Relaxed structures: Hf3Sr on amorphous HfO2

The learned potential PET-MAD made the oxide and the electrode by melting and quenching. DFT then relaxed the atoms toward forces of 0.1 eV/Å.

A periodic stack of oxide and electrode (Hf71O84Sr10), relaxed in r2SCAN:
165
Lattice="10.5 0 0 0 10.5 0 0 0 25.4734" pbc="T T T"
O 8.923 3.011 0.155
Hf 4.048 5.772 0.179
Hf 5.531 0.118 0.331
O 1.304 2.19 0.943
O 7.059 9.176 0.883
Hf 7.02 7.052 1.036
O 0.278 7.734 1.125
O 9.164 0.733 1.617
O 3.507 4.325 1.621
O 0.618 4.618 1.61
O 5.584 5.799 1.595
O 3.193 6.922 1.745
O 1.981 10.045 1.72
O 4.701 9.491 1.837
Hf 10.489 9.593 2.021
O 6.144 1.085 2.108
O 8.682 6.466 2.248
Hf 2.051 3.303 2.463
Hf 0.155 6.292 2.555
Hf 3.18 8.725 2.796
O 6.582 7.669 3.005
Hf 6.84 9.682 2.974
O 8.858 8.948 3.093
Hf 4.297 5.517 3.221
Hf 9.194 1.896 3.282
O 5.554 3.77 3.478
O 1.124 7.954 3.465
Hf 5.113 1.8 3.686
O 3.09 1.968 3.667
O 0.018 0.283 3.803
O 0.502 2.865 3.804
O 2.406 4.854 3.909
O 7.887 0.723 4.138
O 8.24 3.51 4.054
Hf 8.233 7.24 4.247
O 3.997 7.349 4.268
O 5.277 10.336 4.332
O 9.873 5.81 4.392
O 2.495 9.874 4.572
Hf 1.502 1.175 5.029
O 7.33 8.999 5.146
Hf 6.57 4.071 5.3
O 4.584 5.01 5.324
Hf 9.825 3.989 5.419
O 6.981 6.12 5.358
Hf 1.254 8.51 5.447
Hf 9.098 10.227 5.533
O 5.829 2.118 5.585
O 9.714 8.225 5.584
O 9.883 1.873 5.723
Hf 2.675 4.096 5.883
Hf 4.348 6.874 6.238
Hf 6.047 10.222 6.197
O 0.687 10.243 6.396
O 2.454 2.199 6.513
O 0.906 4.629 6.493
O 8.281 4.138 6.647
O 2.466 7.534 6.64
O 7.819 0.243 6.972
O 5.328 8.506 6.998
Sr 7.71 6.276 7.822
Sr 8.383 2.258 8.264
Sr 1.452 6.2 8.465
Sr 1.575 0.485 8.751
Sr 4.3 3.276 9.241
Sr 5.185 8.589 9.547
Hf 9.07 5.882 10.88
Hf 9.839 9.034 11.001
Hf 6.893 3.839 11.139
Hf 7.437 0.702 11.414
Hf 1.386 5.248 11.71
Hf 4.082 0.42 11.84
Hf 9.543 2.945 11.904
Hf 4.559 5.924 11.912
Hf 2.254 8.318 11.942
Hf 7.422 7.917 12.284
Hf 1.13 0.88 12.589
Hf 3.164 3.278 12.855
Hf 5.876 2.28 13.417
Hf 10.158 7.158 13.369
Hf 8.079 5.074 13.589
Hf 4.676 8.407 13.709
Hf 9.084 10.042 13.66
Hf 2.649 6.168 14.104
Hf 0.532 4.078 14.305
Hf 3.515 0.831 14.703
Hf 8.521 2.233 14.808
Hf 5.394 5.141 14.777
Hf 1.362 9.283 14.841
Hf 6.437 10.351 15.108
Hf 7.641 7.664 15.211
Hf 0.759 1.529 15.808
Hf 3.062 3.592 16.149
Hf 5.766 2.362 16.33
Hf 9.034 10.209 16.568
Sr 0.311 6.481 16.912
Sr 4.673 7.672 17.326
Sr 2.732 0.051 17.873
Sr 7.044 4.877 18.177
O 6.161 2.371 18.358
O 8.52 10.399 18.642
Hf 6.576 0.432 18.974
O 0.187 5.275 19.015
Hf 4.212 2.815 19.072
O 5.829 9.085 19.128
Hf 1.133 3.446 19.222
O 7.961 6.954 19.182
O 3.021 4.485 19.375
O 5.317 6.452 19.351
Hf 10.197 0.155 19.644
O 2.488 1.969 19.844
O 4.693 0.856 20.011
O 10.194 2.151 20.038
O 1.689 10.027 20.082
O 5.482 3.972 20.322
Hf 9.418 6.178 20.262
O 8.401 4.432 20.429
Hf 6.534 7.751 20.423
O 10.079 8.421 20.413
Hf 4.173 5.565 20.736
O 7.201 1.416 20.768
Hf 1.536 8.218 21.104
Hf 3.119 0.534 21.181
O 2.443 6.455 21.291
Hf 7.045 3.338 21.364
O 1.139 3.657 21.44
O 7.253 9.416 21.518
O 9.933 0.282 21.693
O 3.302 9.106 21.82
O 8.145 7.022 21.871
O 5.144 7.123 21.914
O 0.052 6.271 21.99
Hf 10.226 2.306 22.138
O 3.647 4.378 22.379
Hf 9.155 8.873 22.373
Hf 6.859 0.555 22.705
O 5.672 2.349 22.812
Hf 1.638 5.119 22.756
O 0.758 8.75 22.821
O 8.291 2.221 22.95
O 7.314 4.616 22.938
O 2.756 1.332 22.99
O 10.058 4.074 23.323
Hf 8.959 5.901 23.479
Hf 4.266 8.202 23.473
Hf 3.936 2.885 23.739
O 8.358 10.171 23.729
O 5.411 9.914 23.778
O 0.317 1.711 24.119
O 2.829 6.706 24.108
O 9.339 7.777 24.119
O 2.248 3.904 24.436
Hf 7.128 3.591 24.623
O 0.446 5.843 24.589
O 2.678 9.209 24.641
Hf 0.923 7.885 24.693
O 5.167 4.089 24.916
O 6.935 1.416 24.979
O 5.34 7.236 24.966
Hf 9.075 0.976 25.077
Hf 1.983 0.55 25.153
Hf 0.34 3.722 25.242
O 7.839 5.526 25.216
O 3.898 1.338 25.377
O 0.121 9.985 25.395

A periodic stack of oxide and electrode (Hf71O84Sr10), relaxed in r2SCAN:
165
Lattice="10.5 0 0 0 10.5 0 0 0 24.4585" pbc="T T T"
O 0.566 1.4 0.01
Hf 5.163 3.444 0.225
O 9.07 8.441 0.154
O 6.385 9.522 0.158
O 4.375 1.531 0.381
O 7.033 2.513 0.553
O 0.718 6.221 0.819
Hf 2.211 7.771 0.931
O 3.507 9.38 1.048
O 8.956 0.431 1.26
O 6.723 7.232 1.637
O 6.017 4.588 1.688
O 3.857 3.481 1.751
O 9.613 3.601 1.784
O 3.823 6.901 1.843
Hf 5.26 8.707 1.784
O 2.147 1.15 1.891
Hf 0.053 1.692 2.02
Hf 9.57 8.988 2.113
O 5.568 0.102 2.439
O 1.146 8.465 2.446
Hf 7.491 3.487 2.537
Hf 4.028 1.534 2.603
Hf 10.404 5.31 2.623
O 9.24 7.017 2.587
O 1.856 4.809 2.857
Hf 3.981 5.181 2.855
O 7.856 9.171 3.077
O 10.468 0.018 3.25
O 6.066 2.308 3.341
O 8.558 1.865 3.552
Hf 7.348 6.965 3.639
O 8.304 4.965 3.694
Hf 7.081 0.446 3.833
O 5.519 8.356 3.84
O 0.62 2.493 3.863
O 5.648 5.705 3.983
O 3.538 2.739 4.239
Hf 1.561 9.508 4.25
O 3.425 0.086 4.278
O 0.265 5.398 4.726
O 3.234 5.369 4.844
Hf 1.802 3.815 4.893
O 0.226 8.078 4.915
Hf 9.833 1.523 5.221
O 2.75 8.173 5.328
O 8.021 7.629 5.399
O 8.458 10.435 5.434
O 5.897 0.41 5.481
Hf 4.605 8.944 5.557
O 0.647 0.043 5.775
Hf 4.194 1.63 5.859
Hf 5.022 5.158 5.899
Hf 9.126 4.846 6.017
Hf 1.382 6.674 6.094
O 7.093 5.22 6.211
O 0.065 3.148 6.332
Hf 9.538 8.821 6.411
O 5.226 3.234 6.588
O 5.018 7.142 6.554
O 2.636 2.653 6.766
O 3.781 10.357 6.954
Hf 7.406 0.572 7.241
Hf 7.113 7.213 7.283
O 0.626 8.042 7.5
Sr 1.586 0.622 7.904
Hf 1.412 4.173 7.852
Hf 6.81 4.122 8.077
Hf 9.297 2.738 8.35
Hf 9.819 6.106 8.635
Hf 4.525 6.154 8.633
Hf 4.983 10.013 8.617
Hf 4.074 3.128 8.731
Hf 7.792 9.134 9.479
Sr 1.642 8.396 9.657
Hf 6.658 1.601 10.07
Hf 7.369 6.322 10.156
Hf 1.233 2.786 10.513
Hf 9.6 0.73 10.605
Hf 2.514 5.264 10.592
Hf 4.844 7.849 10.784
Hf 3.848 0.826 11.067
Hf 5.427 4.504 11.056
Hf 8.622 3.578 11.226
Sr 10.081 7.854 12.608
Hf 1.476 0.795 12.742
Sr 6.595 9.437 12.763
Hf 3.218 3.207 13.001
Hf 6.377 2.244 13.133
Hf 0.254 3.655 13.341
Hf 9.226 1.003 13.639
Sr 3.259 7.006 13.592
Sr 7.283 5.726 13.759
Hf 3.995 0.842 14.686
Hf 1.362 1.982 15.365
Hf 8.44 3.09 15.467
Hf 6.787 0.668 15.599
Hf 5.373 3.261 15.717
Sr 1.404 5.184 16.606
Sr 5.669 7.035 16.742
Sr 9.04 8.984 16.836
Sr 2.401 9.305 17.125
O 1.533 2.813 17.485
O 9.047 3.115 17.508
O 7.106 10.465 17.675
Hf 3.41 2.05 17.833
O 5.192 3.14 17.879
Hf 8.397 5.19 18.038
Hf 7.231 2.171 18.126
O 7.652 7.105 18.378
O 4.447 8.364 18.362
O 0.46 0.483 18.46
O 3.555 0.337 18.749
O 10.318 4.91 18.69
O 4.974 5.746 18.657
O 2.113 6.287 18.7
O 10.375 8.051 18.707
Hf 10.488 2.459 18.832
Hf 5.422 10.136 18.786
O 7.286 4.061 19.228
Hf 3.716 6.962 19.601
O 6.077 1.399 19.745
O 8.751 1.615 19.677
Hf 5.219 4.081 19.733
O 3.462 3.007 19.87
Hf 0.455 6.417 19.887
Hf 0.296 9.646 19.862
O 1.95 8.442 20.216
Hf 7.597 7.67 20.351
O 6.117 9.144 20.476
O 0.792 2.696 20.666
O 8.921 6.083 20.663
O 9.001 9.18 20.684
O 3.898 5.229 20.927
O 6.345 6.227 21.179
Hf 7.423 1.737 21.265
O 1.38 5.412 21.353
O 6.283 3.421 21.52
O 4.099 7.787 21.526
Hf 2.498 3.626 21.584
O 0.646 10.3 21.792
Hf 7.784 4.849 21.966
O 8.81 3.1 22.061
O 0.269 7.595 22.13
Hf 2.262 8.583 22.25
O 7.626 8.269 22.522
Hf 5.522 9.254 22.542
O 6.362 0.625 22.58
Hf 0.136 2.001 22.596
O 2.313 1.882 22.669
Hf 4.644 6.02 22.659
Hf 9.586 9.153 22.755
O 3.65 9.959 22.835
O 8.873 0.655 22.885
O 0.738 3.862 23.172
O 3.859 4.234 23.285
Hf 0.493 5.796 23.317
O 2.571 6.87 23.442
O 8.914 5.805 23.451
O 6.406 5.223 23.558
O 5.38 7.559 23.765
O 1.354 9.22 24.058
Hf 2.573 0.629 24.329
Hf 7.396 7.1 24.251
Hf 7.46 0.681 24.441

A periodic stack of oxide and electrode (Hf71O84Sr10), relaxed in r2SCAN:
165
Lattice="10.5 0 0 0 10.5 0 0 0 24.7963" pbc="T T T"
O 1.111 0.873 0.099
O 6.516 0.863 0.078
Hf 1.039 4.812 0.286
O 10.197 6.294 0.587
Hf 6.116 9.487 0.686
O 2.139 6.571 1.09
O 7.999 2.519 1.15
O 4.568 2.914 1.235
O 4.734 6.219 1.24
O 4.433 0.193 1.315
O 7.695 5.663 1.33
Hf 0.574 8.125 1.28
O 10.257 3.598 1.365
Hf 10.149 1.409 1.5
O 7.615 8.261 1.512
O 2.256 9.414 1.678
O 2.366 4.21 1.78
Hf 6.097 1.712 1.946
O 9.971 9.975 1.961
O 5.248 8.534 2.3
Hf 8.489 4.165 2.425
O 1.481 1.356 2.473
Hf 6.372 6.804 2.502
Hf 3.205 5.89 2.742
O 7.176 0.199 2.816
Hf 3.011 2.598 2.771
O 10.186 7.585 3
Hf 3.776 9.668 3.076
O 6.901 2.99 3.4
Hf 8.688 9.268 3.418
O 4.583 1.282 3.518
O 2.785 7.873 3.646
O 9.606 1.7 3.654
O 7.194 5.382 3.816
O 3.923 4.005 3.923
O 4.873 6.315 3.904
O 9.533 4.534 4.1
O 7.483 7.814 4.107
Hf 0.878 0.635 4.392
O 1.62 2.899 4.389
O 1.96 5.67 4.408
O 2.733 0.115 4.703
Hf 0.862 7.436 4.721
O 0.005 9.385 4.738
Hf 7.377 1.45 4.913
Hf 5.754 4.411 4.857
O 4.796 9.204 4.95
Hf 10.23 3.188 5.344
O 8.081 10.078 5.258
Hf 8.03 6.454 5.517
Hf 3.932 7.39 5.537
O 5.74 2.512 5.621
Hf 2.645 4.136 5.715
Hf 4.397 0.933 5.758
O 9.93 6.77 5.942
O 0.483 1.353 6.176
O 8.534 2.452 6.166
O 4.295 5.316 6.242
O 2.084 7.67 6.312
O 7.028 4.905 6.445
Hf 6.374 9.043 6.364
O 3.279 2.432 6.521
O 0.886 4.196 6.715
Sr 9.603 10.254 7.303
Hf 5.767 6.219 7.664
Sr 0.589 6.48 8.114
Sr 7.892 3.496 8.335
Sr 1.846 2.199 8.427
Hf 5.888 0.442 8.735
Hf 4.496 8.555 8.864
Hf 7.485 8.301 8.976
Hf 3.622 0.312 10.747
Hf 5.144 2.92 10.704
Hf 1.51 8.855 10.783
Sr 3.426 5.701 10.892
Hf 7.119 6.034 10.923
Hf 7.51 1.338 11.004
Hf 10.454 0.952 11.166
Hf 10.146 4.123 11.536
Hf 6.192 9.038 11.512
Hf 9.135 8.537 11.641
Hf 2.229 2.299 12.566
Hf 1.028 6.943 12.841
Hf 7.224 3.517 12.904
Hf 3.605 8.729 12.926
Hf 5.245 1.121 13.056
Hf 5.599 6.232 13.479
Hf 0.772 9.898 13.483
Hf 8.122 0.393 13.588
Hf 8.736 5.814 13.565
Hf 10.085 2.306 13.826
Hf 7.455 8.363 14.179
Hf 0.927 4.633 14.447
Hf 10.126 7.264 15.535
Hf 7.21 6.413 16.132
Sr 2.983 6.718 16.224
Sr 5.428 3.499 16.258
Hf 9.173 4.369 16.278
Sr 5.191 9.637 16.301
Sr 1.853 1.442 16.609
Sr 8.829 0.018 17.233
O 3.997 8.205 18.014
O 4.213 5.104 18.082
O 6.805 6.674 18.19
O 0.649 10.328 18.339
O 9.35 4.457 18.42
O 1.782 6.555 18.546
O 1.138 2.717 18.655
O 6.326 3.213 18.695
Hf 0.855 4.689 18.74
Hf 0.621 8.352 18.759
O 9.101 8.583 18.835
O 6.279 9.904 18.776
Hf 7.471 4.902 18.984
O 8.93 1.371 19.386
Hf 3.748 6.619 19.398
Hf 7.238 8.226 19.404
Hf 4.173 9.736 19.459
Hf 4.463 3.631 19.653
Hf 0.5 1.203 19.807
O 2.642 0.641 19.908
O 2.519 8.57 20.098
Hf 7.17 1.824 20.232
O 2.727 4.796 20.154
O 5.057 1.734 20.327
O 5.204 7.868 20.292
O 5.437 5.205 20.42
O 7.971 6.252 20.592
O 0.21 4.771 20.71
O 0.309 7.593 20.73
O 7.533 3.612 20.955
O 7.326 8.897 21.331
O 1.382 2.304 21.449
O 4.581 10.037 21.54
O 10.214 0.2 21.61
Hf 3.452 1.244 21.666
Hf 9.728 6.239 21.778
O 3.798 3.306 21.907
Hf 1.848 4.285 21.972
Hf 1.667 8.47 22.039
O 7.456 1.05 22.114
Hf 6.675 5.137 22.146
O 3.324 7.402 22.28
Hf 5.515 8.412 22.279
Hf 8.655 9.786 22.599
O 2.103 10.394 22.633
O 9.677 8.057 22.942
O 0.787 5.667 23.05
Hf 0.386 1.569 23.146
O 5.55 6.517 23.102
O 9.476 2.971 23.231
O 8.273 5.769 23.178
O 6.169 3.588 23.499
O 3.808 1.391 23.746
Hf 7.762 2.196 23.822
O 1.624 3.201 23.813
O 7.167 8.788 23.825
O 3.178 5.043 23.853
Hf 4.211 3.304 24.064
O 9.185 0.605 24.159
O 1.901 8.377 24.166
O 4.566 8.86 24.22
Hf 3.605 6.932 24.354
Hf 2.843 10.245 24.703
Hf 8.523 7.215 24.751

A periodic stack of oxide and electrode (Hf71O84Sr10), relaxed in r2SCAN:
165
Lattice="10.5 0 0 0 10.5 0 0 0 24.5725" pbc="T T T"
Hf 1.606 10.489 0.027
Hf 5.825 5 0.124
Hf 3.624 2.551 0.159
Hf 3.59 7.494 0.247
O 9.398 8.89 0.198
O 1.66 1.936 0.487
Hf 7.619 7.714 0.608
O 7.833 0.345 0.831
O 9.455 2.747 0.795
O 3.167 9.398 0.923
O 9.362 6.61 0.951
O 1.806 6.921 1.131
O 5.412 3.253 1.34
O 5.574 8.288 1.268
Hf 9.187 4.652 1.402
O 4.383 6.013 1.413
Hf 7.368 2.233 1.513
O 3.003 3.95 1.642
O 6.972 5.975 1.604
Hf 4.943 10.222 1.593
O 3.492 1.379 2.032
O 0.875 10.281 2.015
Hf 9.337 10.068 2.159
O 7.972 8.57 2.516
O 0.322 4.636 2.555
O 6.022 1.055 2.737
O 7.886 3.78 2.676
Hf 2.252 5.62 2.688
O 8.716 1.25 3.015
Hf 4.195 3.148 3.14
Hf 5.621 6.52 3.092
Hf 2.235 0.474 3.43
O 4.154 9.883 3.517
O 3.591 6.962 3.607
O 5.455 4.647 3.865
O 2.726 4.109 4.084
O 1.101 1.856 4.238
O 7.554 6.259 4.248
O 9.656 9.54 4.177
Hf 0.627 3.81 4.5
O 5.812 8.054 4.502
Hf 7.905 8.264 4.545
O 3.838 1.748 4.627
O 1.129 5.917 4.574
Hf 5.512 0.589 4.735
Hf 7.336 4.279 4.812
Hf 8.643 1.357 5.025
O 6.74 2.252 4.96
O 9.194 3.365 4.951
O 1.993 9.607 4.978
Hf 3.804 8.429 5.074
O 7.322 10.202 5.253
Hf 0.135 9.344 6.03
O 4.66 9.916 6.204
O 10.067 0.78 6.347
O 8.91 8.1 6.28
O 1.158 3.927 6.474
Hf 1.809 5.922 6.476
O 3.582 7.06 6.543
Sr 2.486 1.868 6.722
O 6.96 4.433 6.724
O 1.03 7.748 6.808
Sr 6.763 9.551 7.683
Sr 5.231 5.648 7.878
Hf 9.811 7.09 7.967
Hf 9.776 1.191 8.392
Hf 7.821 3.442 8.385
Hf 0.261 4.247 8.522
Sr 2.77 8.671 8.495
Hf 4.6 1.893 9.547
Hf 10.231 9.203 10.006
Hf 7.294 1.072 10.375
Hf 8.536 5.755 10.393
Hf 1.838 1.192 10.498
Hf 0.94 6.401 10.524
Hf 3.025 4.141 10.682
Hf 9.61 2.898 10.864
Hf 7.345 8.433 10.88
Hf 6.126 3.961 10.989
Hf 4.855 9.923 11.077
Hf 4.601 6.81 11.217
Hf 2.021 8.891 12.137
Hf 10.164 0.39 12.297
Hf 4.194 1.901 12.597
Hf 9.994 5.258 12.913
Hf 9.608 8.173 12.92
Hf 1.25 2.943 13.004
Hf 2.334 6.106 13.15
Hf 7.209 6.36 13.16
Hf 7.188 10.422 13.206
Hf 7.692 3.229 13.332
Hf 4.814 4.886 13.389
Hf 4.71 8.37 13.649
Hf 1.891 0.45 14.341
Hf 9.553 1.507 14.931
Sr 2.583 3.632 16.001
Sr 9.691 4.74 16.15
Sr 5.345 0.867 16.229
Sr 2.245 8.037 16.24
Sr 8.132 8.63 16.333
Sr 6.081 4.798 16.591
O 9.349 1.906 16.953
Hf 0.242 0.535 17.814
O 0.482 9.056 17.754
O 6.133 2.561 17.992
O 4.027 4.386 17.976
O 8.097 4.513 18.085
O 3.829 8.11 18.364
O 6.465 9.672 18.403
Hf 8.083 2.532 18.472
O 4.059 0.912 18.594
O 6.038 6.23 18.613
O 8.718 7.844 18.829
O 8.911 0.463 19.003
O 2.017 6.093 19.006
Hf 0.281 7.435 18.952
Hf 4.081 6.173 19.136
Hf 4.533 2.861 19.278
Hf 1.073 4.301 19.346
Hf 4.627 9.66 19.267
O 9.982 3.013 19.484
Hf 7.795 6.013 19.53
O 2.489 2.879 19.721
O 0.912 0.653 19.768
O 9.902 5.74 19.876
Hf 7.752 9.375 19.925
O 7.605 2.244 20.45
O 1.124 8.167 20.528
O 4.388 4.571 20.568
Hf 9.717 1.496 20.826
O 7.22 7.525 20.832
O 3.322 9.92 20.929
Hf 2.427 1.283 20.992
O 4.115 7.125 21.029
O 5.913 9.639 21.002
O 4.57 1.771 21.159
O 7.737 4.89 21.266
O 1.266 4.763 21.391
O 8.864 10.217 21.494
Hf 2.52 8.246 21.825
Hf 9.788 5.124 21.912
O 0.859 1.948 21.968
Hf 7.074 3.119 22.298
Hf 3.309 4.951 22.297
O 9.185 3.001 22.392
Hf 5.918 7.574 22.355
O 9.778 6.955 22.519
Hf 4.989 0.275 22.553
O 6.929 1.181 22.849
O 3.003 0.816 23.129
O 4.331 8.766 23.139
O 5.058 3.68 23.188
O 2.272 6.617 23.153
O 2.438 3.621 23.44
O 4.635 6.179 23.428
O 1.349 8.864 23.43
O 6.993 8.929 23.498
Hf 8.454 10.359 23.503
O 7.024 6.423 23.668
Hf 0.337 2.807 23.848
O 10.271 0.683 23.88
O 10.416 4.867 23.981
Hf 0.292 7.14 24.18
O 7.42 3.731 24.358
O 5.063 0.9 24.55

A periodic stack of oxide and electrode (Hf71O84Sr10), relaxed in r2SCAN:
165
Lattice="10.5 0 0 0 10.5 0 0 0 24.6627" pbc="T T T"
Hf 7.89 0.628 0.361
Hf 5.718 3.88 0.386
Hf 1.868 4.727 0.357
Hf 0.97 1.157 0.464
O 7.602 5.116 0.71
Hf 0.113 8.092 0.795
O 9.436 1.911 0.858
O 1.354 6.596 1.228
O 8.994 9.649 1.303
O 6.3 10.469 1.308
O 10.309 4.459 1.356
O 1.249 9.687 1.397
O 5.143 2.327 1.595
O 4.006 9.447 1.764
O 6.971 7.437 1.871
O 5.518 4.88 2.204
O 2.32 4.447 2.311
O 0.931 1.834 2.385
O 7.615 3.265 2.522
O 9.727 7.262 2.474
Hf 9.591 3.028 2.825
Hf 7.328 5.574 2.819
Hf 8.325 8.648 2.979
Hf 0.637 5.811 3.108
Hf 2.439 9.366 3.132
Hf 5.298 10.412 3.166
Hf 5.698 3.089 3.315
O 3.378 0.916 3.417
Hf 2.336 2.754 3.526
O 9.124 4.988 3.611
O 1.598 7.6 3.788
O 6.837 9.472 4.045
O 0.696 3.904 4.076
O 6.086 1.423 4.38
O 7.71 7.069 4.358
O 4.123 9.158 4.37
O 9.165 1.905 4.455
O 4.046 3.345 4.488
O 9.444 9.34 4.586
O 1.401 9.99 4.707
O 6.677 4.369 4.789
O 4.55 6.323 4.979
O 1.484 2.067 5.434
O 0.269 6.033 5.372
Hf 10.425 0.624 5.486
Hf 8.661 5.819 5.693
Hf 0.707 8.165 5.685
Hf 7.562 2.384 5.941
Sr 3.849 1.087 6.016
Hf 4.856 4.689 5.995
Hf 7.645 9.046 6.004
Hf 4.402 7.909 6.059
Hf 0.855 3.939 6.234
O 8.995 3.87 6.274
O 8.262 0.475 6.442
O 2.715 4.45 6.494
O 9.266 7.722 6.519
O 5.703 9.428 6.576
O 5.614 2.625 6.74
O 2.483 7.998 6.686
O 0.346 9.852 7.019
Hf 8.618 4.262 8.412
Sr 2.888 5.726 8.544
Hf 8.924 7.146 8.505
Sr 9.426 0.485 8.722
Hf 5.794 3.094 8.705
Hf 6.174 6.107 8.692
Sr 1.994 9.284 8.889
Sr 5.853 9.688 9.095
Hf 0.638 3.31 9.849
Hf 3.609 1.634 10.804
Hf 8.087 2.544 10.848
Hf 0.306 6.494 10.822
Hf 8.53 8.611 11.065
Hf 7.757 5.729 11.281
Hf 4.599 7.112 11.428
Hf 5.419 3.928 11.748
Hf 2.568 4.393 11.773
Hf 0.761 9.213 12.235
Hf 6.138 0.775 12.343
Hf 1.083 1.646 12.403
Hf 10.131 4.119 12.518
Hf 3.711 9.686 12.909
Hf 8.878 0.386 13.078
Hf 9.566 7.042 13.349
Hf 6.7 8.24 13.322
Hf 2.212 7.093 13.549
Hf 7.698 3.144 13.6
Hf 3.753 2.086 13.776
Hf 1.714 4.285 14.616
Hf 1.683 10.415 14.947
Hf 10.221 2.101 15.213
Sr 5.25 5.28 15.168
Sr 6.509 1.148 15.973
Sr 9.132 9.033 16.196
Sr 8.987 5.267 16.329
Sr 4.383 8.911 16.485
Hf 2.293 2.473 16.87
O 6.627 5.345 17.412
Hf 2.188 5.356 17.572
O 6.897 9.339 17.628
O 8.761 7.252 17.994
O 0.323 5.864 18.117
O 4.739 7.234 18.321
O 8.733 3.693 18.37
Hf 6.813 7.182 18.43
O 6.684 1.528 18.453
Hf 1.573 10.277 18.592
O 2.655 1.573 18.736
O 9.923 9.618 18.66
Hf 6.767 3.831 18.806
O 1.705 8.187 18.937
O 3.721 9.75 19.088
Hf 7.882 10.405 19.12
O 4.812 3.198 19.151
Hf 10.365 4.219 19.225
Hf 10.272 7.627 19.292
Hf 4.763 1.064 19.409
O 2.487 5.422 19.735
Hf 3.63 7.796 19.842
Hf 2.876 3.321 19.855
O 6.921 5.728 19.895
O 7.384 8.665 20.08
O 0.729 2.963 20.536
O 8.831 0.977 20.609
O 1.229 0.045 20.721
O 10.346 5.83 20.696
O 6.308 0.46 20.753
O 7.079 3.407 20.821
O 3.79 1.71 21.062
O 10.099 8.301 21.235
O 4.629 6.172 21.327
O 4.742 8.667 21.357
O 2.362 7.506 21.5
Hf 10.409 1.45 21.578
Hf 6.41 5.199 21.797
Hf 1.738 5.525 21.799
O 2.743 3.845 21.921
Hf 6.573 9.194 21.89
Hf 7.077 1.952 22.24
Hf 1.342 9.182 22.28
O 7.371 7.327 22.353
Hf 9.445 6.789 22.531
O 9.107 2.5 22.713
O 5.574 3.454 22.764
O 8.174 5.073 22.88
Hf 3.771 2.423 23.011
Hf 4.116 7.275 22.955
O 7.727 10.492 23.133
O 0.408 0.265 23.283
O 5.294 0.95 23.271
O 0.2 5.199 23.273
O 0.539 7.858 23.496
O 3.072 9.072 23.479
O 2.685 6.014 23.565
O 5.51 5.85 23.817
O 5.63 8.533 23.887
O 1.005 2.98 24.242
Hf 9.255 3.86 24.26
O 2.925 1.092 24.43
O 7.265 2.559 24.358
O 8.931 7.349 24.441
O 3.702 3.791 24.573
Hf 7.011 6.987 24.592
Hf 4.413 10.158 24.602
